Relaxed structures from a DFT study of interstitial C near the interface of SiO2 on the polar faces of 4H-SiC

They can include metastable forms and reference structures, such as a clean host or a free molecule. Learned potentials proposed many of the starting structures, and made any amorphous part.

A periodic cell (C92H8O63Si120, charge +1, net moment 1 μB), relaxed in r2SCAN:
283
Lattice="11.0972 0 0 -0.4268 11.089 0 -0.8096 0.6209 25.9901" pbc="T T T"
C 4.051 4.645 0.493
C 3.167 7.629 0.615
C 7.958 1.042 0.727
C 4.912 1.652 0.665
C 0.97 5.305 0.719
C 6.156 6.867 0.686
C 8.274 9.026 0.698
C 10.848 0.114 0.758
C 1.882 2.388 0.755
C 10.013 3.054 0.778
C 7.031 3.893 0.761
C 9.181 6.069 0.806
C 0.182 8.292 0.793
C 5.3 9.824 0.775
C 2.314 10.563 0.753
Si 3.615 2.913 1.238
Si 2.751 5.86 1.161
Si 6.593 2.18 1.335
Si 5.735 5.134 1.276
Si 7.852 7.322 1.342
Si 4.876 8.09 1.318
Si 1.894 8.821 1.332
Si 7.033 10.324 1.26
Si 1.457 0.666 1.37
Si 0.603 3.584 1.375
Si 8.736 4.32 1.377
Si -0.226 6.589 1.423
Si 9.983 9.501 1.367
Si 4.028 11.049 1.357
Si 9.631 1.368 1.486
C 2.756 5.849 3.116
C 6.601 2.156 3.224
C 3.622 2.908 3.161
C 5.734 5.115 3.181
C 7.882 7.321 3.225
C 4.884 8.076 3.204
C 1.911 8.809 3.222
C 10.007 9.524 3.25
C 7.04 10.315 3.182
C 4.04 11.041 3.235
C 1.474 0.673 3.252
C 9.608 1.392 3.322
C 0.623 3.615 3.254
C 8.741 4.36 3.252
C -0.215 6.575 3.278
Si 6.179 0.434 3.847
Si 3.19 1.185 3.845
Si 5.317 3.392 3.828
Si 2.344 4.133 3.812
Si 7.445 5.597 3.841
Si 4.456 6.345 3.808
Si 1.504 7.076 3.838
Si 6.6 8.575 3.822
Si 0.217 1.901 3.909
Si 8.306 2.637 3.878
Si 10.451 4.848 3.88
Si 9.589 7.808 3.875
Si 3.614 9.31 3.851
Si 0.626 10.031 3.866
Si 8.734 10.755 3.885
C 6.186 0.423 5.743
C 3.197 1.179 5.749
C 5.327 3.385 5.732
C 2.354 4.131 5.725
C 7.457 5.6 5.737
C 4.469 6.346 5.717
C 1.508 7.078 5.737
C 6.607 8.57 5.726
C 3.623 9.308 5.748
C 0.214 1.904 5.786
C 8.313 2.638 5.762
C 10.456 4.855 5.762
C 9.601 7.812 5.761
C 0.636 10.035 5.764
C 8.741 10.761 5.769
Si 5.746 5.114 6.346
Si 7.883 7.332 6.349
Si 1.495 0.675 6.388
Si 9.595 1.401 6.375
Si 6.604 2.145 6.363
Si 3.626 2.9 6.369
Si 0.654 3.634 6.371
Si 8.743 4.367 6.364
Si 2.777 5.848 6.367
Si -0.2 6.583 6.359
Si 4.902 8.07 6.352
Si 1.923 8.803 6.371
Si 10.027 9.537 6.385
Si 7.034 10.284 6.379
Si 4.053 11.033 6.37
C 8.755 4.365 8.249
C 5.751 5.115 8.235
C -0.188 6.587 8.241
C 7.891 7.338 8.231
C 1.499 0.679 8.282
C 9.6 1.399 8.254
C 6.608 2.138 8.25
C 3.633 2.896 8.273
C 0.665 3.634 8.256
C 2.781 5.845 8.27
C 4.913 8.068 8.251
C 1.929 8.803 8.267
C 10.035 9.542 8.276
C 7.042 10.289 8.276
C 4.059 11.032 8.271
Si 10.062 3.113 8.847
Si 7.019 3.867 8.834
Si 9.191 6.12 8.825
Si 7.898 0.928 8.905
Si 4.91 1.67 8.911
Si 1.933 2.409 8.913
Si 4.059 4.616 8.904
Si 1.075 5.352 8.903
Si 6.195 6.833 8.867
Si 3.213 7.569 8.889
Si 0.22 8.306 8.887
Si 8.322 9.053 8.892
Si 5.337 9.793 8.892
Si 2.353 10.533 8.888
Si -0.641 11.273 8.9
C 10.078 3.099 10.715
C 7.018 3.862 10.695
C 9.202 6.126 10.682
C 7.906 0.934 10.826
C 4.916 1.681 10.838
C 1.937 2.415 10.829
C 4.07 4.618 10.821
C 1.08 5.345 10.824
C 6.21 6.827 10.766
C 3.226 7.568 10.797
C 0.222 8.3 10.787
C 8.328 9.053 10.796
C 5.344 9.794 10.799
C 2.358 10.536 10.779
C -0.639 11.279 10.802
Si 8.766 4.363 11.112
Si 1.502 0.681 11.4
Si 6.638 2.18 11.45
Si 5.802 5.102 11.394
Si 2.794 5.845 11.44
Si -0.219 6.567 11.409
Si 7.921 7.304 11.383
Si 4.949 8.053 11.398
Si 1.93 8.804 11.366
Si 10.044 9.548 11.398
Si 7.053 10.29 11.427
Si 4.062 11.038 11.401
Si 9.617 1.431 11.456
Si 3.63 2.912 11.49
Si 0.629 3.62 11.458
C 8.777 4.35 12.84
C 1.514 0.672 13.27
C 5.844 5.1 13.292
C 2.816 5.855 13.35
C -0.229 6.546 13.34
C 7.944 7.276 13.284
C 4.973 8.051 13.338
C 1.941 8.804 13.255
C 10.061 9.558 13.282
C 7.056 10.288 13.322
C 4.074 11.044 13.31
C 6.651 2.197 13.405
C 0.591 3.612 13.424
C 9.617 1.452 13.452
C 3.611 2.929 13.473
Si 3.665 9.293 13.722
Si 7.671 5.447 13.815
Si 8.392 2.889 13.899
Si 10.233 4.794 13.875
Si 4.567 6.308 13.927
Si 1.495 7.08 13.898
Si 9.632 7.817 13.875
Si 6.703 8.533 13.934
Si 0.67 10.038 13.862
Si 8.762 10.777 13.944
Si 6.213 0.445 13.956
Si 3.192 1.158 13.956
Si 0.261 1.853 14.018
Si 5.371 3.433 13.988
Si 2.265 4.195 14.041
C 8.752 4.415 15.169
H 1.461 7.223 15.361
O 3.595 9.092 15.448
O 9.539 7.947 15.509
O 0.814 10.113 15.533
O 6.018 0.386 15.57
O 3.004 0.984 15.596
O 5.484 3.669 15.625
O 4.702 6.197 15.578
O 6.971 8.559 15.578
O 8.746 10.503 15.577
O 0.475 1.555 15.684
O 1.954 4.487 15.657
Si 8.461 8.995 16.142
Si 1.601 0.468 16.258
H 8.729 4.453 16.255
C 2.921 9.242 16.443
Si 5.106 4.946 16.554
H 10.362 1.737 17.094
Si 6.122 0.655 17.152
Si 2.268 4.957 17.174
O 7.41 1.6 17.373
O 3.803 4.557 17.44
O 2.108 6.561 17.441
O 4.819 1.444 17.721
O 6.174 5.33 17.7
O 8.651 8.947 17.719
Si 2.656 8.002 17.839
O 5.775 10.257 17.839
O 1.294 11.297 17.852
O 9.995 1.538 17.965
O 4.236 8.023 18.171
O 1.379 4.242 18.307
Si 8.557 2.098 18.404
O 8.603 3.734 18.486
O 8.871 6.476 18.727
O 1.657 8.8 18.791
Si 5.419 8.989 18.786
Si 8.305 7.981 18.967
O 6.68 8.031 19.075
Si 4.543 2.161 19.154
Si 1.319 10.354 19.205
Si 5.836 5.009 19.297
O 2.978 2.487 19.375
O 5.456 3.446 19.391
Si 8.653 5.035 19.468
Si 1.818 3.544 19.719
O 8.153 1.417 19.814
H 4.783 5.866 19.831
O -0.139 10.383 19.852
O 7.195 5.185 20.161
O 4.797 9.522 20.159
O 5.025 1.097 20.256
O 0.497 2.837 20.324
O 8.975 8.637 20.27
O 2.449 10.739 20.31
O 9.813 4.805 20.561
O 2.343 4.626 20.838
Si 4.015 10.786 20.779
Si 9.934 9.757 20.937
Si -0.561 3.569 21.332
Si 8.561 1.201 21.358
O 9.032 10.954 21.524
O 1.022 6.714 21.726
O 9.428 2.504 21.783
O -0.299 9.023 22.087
O 7.219 1.056 22.249
Si 1.606 5.258 22.156
O 4.429 10.753 22.33
O 0.356 4.246 22.505
Si 0.17 7.639 22.754
O 9.951 6.783 23.192
Si 5.573 11.571 23.152
O 2.516 5.53 23.467
O 5.215 1.598 23.962
O 1.136 7.925 24.027
O 8.829 4.458 24.095
O 4.046 3.71 24.211
O 9.785 2.036 24.317
O 5.062 5.992 24.295
O 3.93 8.186 24.255
O 6.674 8.245 24.267
O 2.38 10.12 24.328
O 8.705 10.374 24.341
O 6.161 10.649 24.317
O -0.009 11.219 24.327
O 2.591 1.592 24.372
Si 9.585 5.873 24.47
Si 3.65 5.195 24.588
Si 4.021 2.235 24.793
Si 5.315 7.514 24.808
Si 2.435 8.565 24.755
Si 7.316 9.663 24.838
Si 1.487 11.316 24.902
Si 9.631 11.625 24.887
Si 8.807 3.121 25.042
O 7.468 2.127 25.321
O -0.093 5.67 25.277
O 8.547 6.767 25.347
H 0.995 3.022 25.65
H 6.256 4.5 25.656
H -0.646 8.867 25.687
H 4.454 10.457 25.673

A periodic cell (C92H8O63Si120, charge +1, net moment 1 μB), relaxed in r2SCAN:
283
Lattice="11.0972 0 0 -0.4268 11.089 0 -0.8096 0.6209 25.9901" pbc="T T T"
C 4.056 4.645 0.494
C 4.923 1.646 0.648
C 3.168 7.634 0.618
C 7.957 1.048 0.727
C 0.97 5.309 0.719
C 6.156 6.872 0.691
C 8.275 9.033 0.699
C 10.848 0.118 0.758
C 1.882 2.391 0.752
C 10.01 3.059 0.777
C 7.03 3.898 0.766
C 9.182 6.074 0.806
C 0.182 8.297 0.794
C 5.3 9.826 0.777
C 2.314 10.568 0.751
Si 3.62 2.91 1.228
Si 2.752 5.863 1.159
Si 6.593 2.184 1.337
Si 5.736 5.138 1.281
Si 7.852 7.328 1.343
Si 4.876 8.094 1.322
Si 1.894 8.826 1.332
Si 7.031 10.329 1.26
Si 1.456 0.67 1.37
Si 0.602 3.587 1.373
Si 8.735 4.325 1.379
Si -0.227 6.593 1.424
Si 9.982 9.506 1.369
Si 4.029 11.051 1.355
Si 9.63 1.372 1.485
C 2.751 5.853 3.117
C 6.595 2.161 3.226
C 3.619 2.91 3.157
C 5.729 5.121 3.185
C 7.876 7.327 3.227
C 4.879 8.081 3.209
C 1.906 8.814 3.224
C 7.035 10.321 3.184
C 4.035 11.046 3.235
C 1.469 0.678 3.252
C 9.602 1.397 3.322
C 0.618 3.619 3.254
C 8.736 4.366 3.254
C -0.221 6.581 3.28
C 10.001 9.53 3.252
Si 6.172 0.439 3.849
Si 3.185 1.189 3.845
Si 5.31 3.397 3.83
Si 2.34 4.137 3.81
Si 7.439 5.603 3.843
Si 4.449 6.35 3.811
Si 1.498 7.082 3.839
Si 6.593 8.58 3.825
Si 0.211 1.905 3.909
Si 8.299 2.643 3.878
Si 10.445 4.854 3.88
Si 9.583 7.813 3.878
Si 3.608 9.316 3.853
Si 0.62 10.036 3.869
Si 8.727 10.76 3.887
C 6.174 0.429 5.746
C 5.316 3.392 5.735
C 2.345 4.137 5.726
C 7.446 5.607 5.739
C 4.457 6.354 5.721
C 1.496 7.085 5.74
C 6.594 8.576 5.73
C 3.187 1.185 5.752
C 0.204 1.909 5.787
C 8.301 2.644 5.763
C 10.446 4.861 5.763
C 9.588 7.818 5.765
C 3.611 9.315 5.753
C 0.625 10.041 5.768
C 8.728 10.766 5.772
Si 5.734 5.122 6.349
Si 1.485 0.681 6.391
Si 9.583 1.407 6.376
Si 6.591 2.151 6.365
Si 3.616 2.906 6.372
Si 0.643 3.641 6.37
Si 8.732 4.373 6.364
Si 2.766 5.855 6.369
Si -0.212 6.59 6.362
Si 7.869 7.338 6.354
Si 4.889 8.078 6.358
Si 1.911 8.809 6.377
Si 10.015 9.543 6.388
Si 7.02 10.289 6.384
Si 4.041 11.038 6.376
C 8.738 4.373 8.248
C 5.734 5.127 8.239
C -0.206 6.596 8.245
C 7.871 7.346 8.237
C 1.484 0.685 8.286
C 9.583 1.406 8.254
C 6.59 2.144 8.253
C 3.619 2.902 8.277
C 0.649 3.643 8.255
C 2.764 5.855 8.274
C 4.894 8.078 8.261
C 1.913 8.811 8.276
C 10.018 9.549 8.279
C 7.022 10.294 8.282
C 4.042 11.036 8.28
Si 10.044 3.121 8.845
Si 7 3.875 8.833
Si 9.171 6.129 8.826
Si 7.88 0.933 8.906
Si 4.891 1.672 8.919
Si 1.915 2.417 8.912
Si 4.042 4.625 8.906
Si 1.058 5.36 8.904
Si 6.173 6.845 8.878
Si 3.196 7.578 8.9
Si 0.204 8.315 8.893
Si 8.305 9.06 8.898
Si 5.317 9.799 8.907
Si 2.337 10.54 8.9
Si -0.659 11.281 8.9
C 10.055 3.109 10.712
C 6.994 3.87 10.691
C 9.175 6.136 10.683
C 7.884 0.939 10.823
C 1.915 2.425 10.824
C 4.049 4.629 10.82
C 1.058 5.356 10.823
C 6.181 6.844 10.786
C 3.202 7.579 10.818
C 0.201 8.31 10.796
C 8.307 9.061 10.8
C 5.318 9.801 10.823
C 2.336 10.543 10.798
C -0.662 11.289 10.799
C 4.892 1.678 10.851
Si 8.742 4.372 11.108
Si 1.476 0.694 11.4
Si 9.591 1.44 11.45
Si 6.616 2.185 11.444
Si 5.779 5.11 11.395
Si 2.771 5.852 11.448
Si -0.245 6.574 11.407
Si 7.897 7.316 11.392
Si 4.915 8.069 11.434
Si 1.907 8.814 11.387
Si 10.022 9.56 11.401
Si 7.033 10.296 11.435
Si 4.035 11.035 11.441
Si 3.61 2.923 11.482
Si 0.607 3.631 11.452
C 8.749 4.359 12.835
C 1.481 0.694 13.262
C 5.823 5.104 13.288
C -0.265 6.55 13.329
C 7.916 7.287 13.294
C 1.891 8.806 13.288
C 10.033 9.573 13.281
C 7.032 10.293 13.329
C 9.583 1.463 13.435
C 6.629 2.2 13.382
C 3.595 2.947 13.442
C 0.566 3.629 13.412
C 2.788 5.864 13.362
C 4.936 8.056 13.415
C 4.036 11.036 13.378
Si 7.648 5.454 13.816
Si 3.595 9.275 13.847
Si 3.155 1.198 13.95
Si 8.363 2.897 13.89
Si 10.204 4.802 13.868
Si 4.545 6.295 13.946
Si 1.447 7.077 13.906
Si 9.609 7.83 13.87
Si 0.634 10.067 13.878
Si 8.738 10.79 13.944
Si 6.2 0.457 13.963
Si 0.218 1.878 13.998
Si 5.356 3.431 13.966
Si 2.247 4.192 14.03
Si 6.685 8.543 13.966
C 8.727 4.418 15.164
H 1.375 7.2 15.366
O 9.539 7.96 15.502
O 0.788 10.199 15.53
O 6.113 0.447 15.578
O 2.916 1.164 15.583
O 5.504 3.639 15.601
O 4.706 6.16 15.593
O 6.979 8.575 15.606
O 8.742 10.522 15.578
O 0.388 1.616 15.666
O 1.969 4.437 15.654
C 3.335 9.181 15.908
Si 1.542 0.564 16.233
Si 8.479 9.015 16.152
H 8.706 4.452 16.25
O 3.641 10.183 16.455
Si 5.14 4.899 16.55
H 10.383 1.736 17.108
Si 2.327 4.937 17.149
Si 6.216 0.703 17.163
O 2.264 6.561 17.301
O 7.48 1.683 17.352
O 3.844 4.484 17.432
Si 2.889 8.005 17.512
O 4.903 1.47 17.74
O 6.216 5.283 17.686
O 8.724 8.96 17.721
O 1.286 11.419 17.82
O 5.964 10.316 17.859
O 10.046 1.536 17.992
O 4.421 8.025 17.984
O 1.428 4.311 18.325
O 1.888 8.927 18.344
Si 8.616 2.124 18.414
O 8.688 3.755 18.498
O 8.951 6.476 18.712
Si 5.528 9 18.709
Si 8.379 7.977 18.958
Si 1.413 10.334 19.046
O 6.758 8.022 19.052
Si 4.583 2.173 19.17
Si 5.882 5.012 19.295
O 3.013 2.505 19.367
O 5.492 3.456 19.448
Si 8.712 5.053 19.476
Si 1.859 3.567 19.719
O -0.024 10.173 19.727
O 8.168 1.439 19.808
H 4.83 5.891 19.797
O 7.245 5.211 20.146
O 4.826 9.491 20.057
O 2.497 10.669 20.213
O 5.034 1.089 20.268
O 0.528 2.861 20.309
O 9.022 8.608 20.284
O 9.845 4.823 20.596
Si 4.053 10.739 20.719
O 2.385 4.624 20.859
Si 10.029 9.723 20.88
Si 8.622 1.18 21.332
Si -0.528 3.57 21.337
O 9.172 10.979 21.416
O 1.043 6.702 21.737
O 9.463 2.496 21.777
O -0.243 9.027 22.081
O 7.289 0.966 22.233
Si 1.633 5.249 22.17
O 4.486 10.671 22.27
O 0.39 4.23 22.518
Si 0.192 7.636 22.757
Si 5.593 11.53 23.108
O 9.963 6.794 23.193
O 2.534 5.522 23.484
O 5.198 1.575 23.867
O 1.148 7.917 24.037
O 8.829 4.467 24.094
O 4.093 3.71 24.217
O 9.772 2.042 24.32
O 5.077 5.998 24.301
O 3.937 8.193 24.261
O 6.679 8.252 24.27
O 2.381 10.125 24.326
O 8.701 10.385 24.331
O 6.152 10.655 24.327
O -0.008 11.234 24.326
O 2.599 1.598 24.366
Si 9.588 5.882 24.468
Si 3.672 5.189 24.596
Si 4.048 2.221 24.763
Si 5.321 7.521 24.812
Si 2.442 8.57 24.759
Si 7.316 9.672 24.838
Si 1.49 11.325 24.899
Si 9.629 11.632 24.886
Si 8.797 3.13 25.041
O 7.447 2.145 25.318
O -0.093 5.673 25.278
O 8.549 6.775 25.347
H 0.992 3.024 25.647
H 6.254 4.506 25.662
H -0.648 8.872 25.689
H 4.454 10.457 25.675

A periodic cell (C92H8O63Si120, charge +2), relaxed in r2SCAN:
283
Lattice="11.0972 0 0 -0.4268 11.089 0 -0.8096 0.6209 25.9901" pbc="T T T"
C 4.059 4.636 0.496
C 3.171 7.623 0.61
C 7.964 1.036 0.727
C 4.919 1.643 0.663
C 0.976 5.299 0.721
C 6.161 6.86 0.687
C 8.28 9.019 0.7
C 10.855 0.106 0.759
C 1.888 2.381 0.759
C 10.018 3.046 0.778
C 7.037 3.886 0.765
C 9.187 6.061 0.81
C 0.188 8.284 0.797
C 5.307 9.817 0.777
C 2.319 10.556 0.756
Si 3.623 2.905 1.237
Si 2.758 5.853 1.157
Si 6.599 2.173 1.334
Si 5.742 5.127 1.276
Si 7.858 7.314 1.341
Si 4.881 8.083 1.315
Si 1.901 8.814 1.331
Si 7.039 10.317 1.258
Si 1.463 0.659 1.37
Si 0.609 3.577 1.373
Si 8.743 4.312 1.378
Si -0.22 6.582 1.425
Si 9.988 9.493 1.367
Si 4.035 11.041 1.355
Si 9.638 1.36 1.485
C 2.764 5.842 3.119
C 6.609 2.149 3.228
C 3.631 2.9 3.164
C 5.743 5.108 3.185
C 7.889 7.314 3.229
C 4.892 8.069 3.207
C 1.92 8.802 3.225
C 7.049 10.308 3.185
C 4.048 11.034 3.238
C 1.482 0.666 3.256
C 9.616 1.385 3.324
C 0.631 3.608 3.257
C 8.749 4.353 3.257
C -0.207 6.568 3.284
C 10.014 9.517 3.254
Si 6.188 0.427 3.846
Si 3.199 1.177 3.843
Si 5.326 3.385 3.828
Si 2.353 4.125 3.808
Si 7.454 5.59 3.841
Si 4.465 6.338 3.806
Si 1.513 7.069 3.836
Si 6.609 8.568 3.82
Si 3.623 9.303 3.848
Si 0.225 1.894 3.907
Si 8.315 2.63 3.877
Si 10.459 4.84 3.879
Si 9.597 7.8 3.875
Si 0.635 10.023 3.864
Si 8.742 10.748 3.884
C 6.198 0.416 5.748
C 5.338 3.379 5.739
C 2.365 4.123 5.728
C 7.468 5.593 5.744
C 4.48 6.339 5.722
C 1.518 7.07 5.741
C 6.618 8.563 5.73
C 3.208 1.171 5.754
C 0.224 1.896 5.79
C 8.324 2.631 5.768
C 10.467 4.846 5.767
C 9.611 7.804 5.767
C 3.634 9.301 5.752
C 0.646 10.027 5.768
C 8.751 10.754 5.773
Si 5.757 5.108 6.346
Si 4.915 8.064 6.349
Si 1.506 0.668 6.383
Si 9.605 1.394 6.374
Si 6.615 2.138 6.363
Si 3.637 2.892 6.367
Si 0.664 3.626 6.367
Si 8.754 4.359 6.364
Si 2.788 5.839 6.361
Si -0.19 6.574 6.354
Si 7.894 7.325 6.351
Si 1.934 8.795 6.365
Si 10.036 9.531 6.381
Si 7.044 10.276 6.379
Si 4.066 11.026 6.367
C 5.765 5.11 8.245
C -0.177 6.577 8.246
C 7.903 7.331 8.243
C 1.511 0.672 8.286
C 9.612 1.391 8.261
C 6.621 2.132 8.258
C 3.646 2.888 8.28
C 0.677 3.624 8.262
C 8.768 4.358 8.258
C 2.793 5.836 8.275
C 4.929 8.062 8.255
C 1.942 8.796 8.271
C 10.045 9.536 8.28
C 7.054 10.281 8.284
C 4.074 11.025 8.276
Si 10.073 3.104 8.848
Si 7.032 3.861 8.838
Si 9.201 6.112 8.824
Si 7.91 0.92 8.907
Si 4.924 1.662 8.912
Si 1.946 2.399 8.912
Si 4.075 4.606 8.899
Si 1.087 5.34 8.893
Si 6.207 6.828 8.874
Si 3.233 7.56 8.875
Si 0.228 8.299 8.871
Si 8.335 9.047 8.896
Si 5.351 9.785 8.896
Si 2.37 10.529 8.877
Si -0.628 11.266 8.898
C 10.092 3.09 10.724
C 7.034 3.857 10.704
C 9.211 6.118 10.697
C 7.92 0.927 10.834
C 4.931 1.673 10.845
C 1.952 2.403 10.841
C 4.091 4.605 10.83
C 1.093 5.332 10.835
C 6.222 6.826 10.786
C 3.248 7.557 10.792
C 0.233 8.292 10.781
C 8.343 9.047 10.812
C 5.358 9.787 10.811
C 2.378 10.533 10.777
C -0.622 11.27 10.812
Si 8.78 4.35 11.123
Si 1.952 8.799 11.305
Si 1.521 0.668 11.396
Si 5.824 5.098 11.404
Si 2.819 5.832 11.4
Si -0.21 6.56 11.372
Si 7.933 7.302 11.398
Si 4.963 8.056 11.42
Si 10.057 9.542 11.396
Si 7.066 10.286 11.438
Si 4.083 11.031 11.413
Si 9.628 1.421 11.457
Si 6.651 2.175 11.453
Si 3.648 2.9 11.495
Si 0.641 3.598 11.464
C 8.798 4.344 12.854
C 1.958 8.782 13.201
C 1.546 0.645 13.287
C 5.863 5.096 13.303
C 7.964 7.271 13.306
C 10.082 9.549 13.305
C 7.07 10.283 13.337
C 4.088 11.035 13.318
C 6.665 2.196 13.406
C 0.606 3.58 13.443
C 2.841 5.839 13.372
C -0.211 6.531 13.398
C 4.979 8.056 13.378
C 9.63 1.438 13.458
C 3.626 2.927 13.478
Si 1.52 7.054 13.607
Si 7.69 5.437 13.832
Si 3.67 9.296 13.81
Si 0.7 10.011 13.801
Si 8.401 2.877 13.907
Si 10.246 4.753 13.906
Si 9.637 7.82 13.909
Si 6.225 0.448 13.969
Si 3.232 1.158 13.965
Si 0.272 1.808 14.02
Si 5.388 3.43 14.003
Si 4.609 6.313 13.952
Si 6.715 8.533 13.959
Si 8.768 10.775 13.961
Si 2.271 4.165 14.064
C 8.765 4.397 15.188
H 1.696 8.032 15.443
O 9.568 7.964 15.54
O 3.346 9.277 15.462
O 6.03 0.442 15.575
O 3.037 1.033 15.615
O 5.48 3.663 15.636
O 4.715 6.185 15.591
O 6.991 8.559 15.596
O 1.072 9.983 15.594
O 8.776 10.503 15.592
O 0.473 1.39 15.678
O 1.94 4.475 15.66
C 2.18 8.893 15.975
Si 8.467 9.004 16.175
Si 1.69 0.487 16.319
H 8.744 4.431 16.275
Si 5.101 4.933 16.578
H 10.278 1.652 17.057
Si 6.129 0.726 17.16
Si 2.248 4.989 17.177
O 2.075 6.6 17.316
O 7.414 1.681 17.363
O 3.778 4.573 17.441
O 4.819 1.507 17.724
O 6.163 5.298 17.728
Si 2.537 8.101 17.682
O 8.645 8.966 17.746
O 5.818 10.344 17.848
O 4.13 8.214 17.898
O 1.353 11.26 17.88
O 9.991 1.58 17.973
O 1.357 4.306 18.32
Si 8.553 2.145 18.422
O 8.604 3.778 18.525
Si 5.326 9.036 18.668
O 8.803 6.519 18.769
O 1.64 8.803 18.8
O 6.573 8.048 18.972
Si 8.204 8.016 18.985
Si 4.494 2.177 19.173
O 2.916 2.49 19.342
Si 5.795 5.022 19.333
Si 1.285 10.328 19.265
O 5.381 3.471 19.463
Si 8.615 5.075 19.515
Si 1.783 3.57 19.722
O 8.143 1.445 19.818
H 4.747 5.919 19.814
O -0.209 10.354 19.814
O 4.663 9.499 20.05
O 7.15 5.197 20.199
O 4.946 1.082 20.255
O 0.445 2.885 20.312
O 8.823 8.699 20.301
O 2.369 10.732 20.398
O 9.778 4.864 20.606
Si 3.967 10.756 20.774
O 2.339 4.62 20.852
Si 9.868 9.765 20.937
Si -0.593 3.611 21.349
Si 8.546 1.233 21.367
O 9.04 11.003 21.543
O 1.025 6.717 21.732
O 9.392 2.548 21.793
O -0.34 9.004 22.048
O 7.199 1.065 22.241
Si 1.606 5.261 22.17
O 4.47 10.682 22.296
O 0.348 4.259 22.518
Si 0.16 7.644 22.746
Si 5.569 11.542 23.139
O 9.95 6.783 23.197
O 2.518 5.524 23.479
O 5.175 1.55 23.938
O 1.129 7.956 24.011
O 8.835 4.453 24.099
O 4.07 3.702 24.211
O 9.781 2.023 24.317
O 5.07 5.986 24.298
O 3.932 8.179 24.254
O 6.679 8.237 24.268
O 2.403 10.131 24.333
O 8.714 10.358 24.344
O 6.173 10.645 24.315
O -0.005 11.203 24.328
O 2.571 1.606 24.383
Si 9.59 5.87 24.473
Si 3.661 5.185 24.59
Si 2.438 8.569 24.747
Si 4.018 2.226 24.788
Si 5.318 7.508 24.806
Si 7.322 9.654 24.837
Si 1.49 11.316 24.903
Si 9.636 11.613 24.885
Si 8.808 3.113 25.04
O 7.459 2.127 25.32
O -0.085 5.671 25.279
O 8.552 6.762 25.353
H 1.002 3.014 25.653
H 6.262 4.494 25.66
H -0.64 8.858 25.691
H 4.462 10.452 25.675
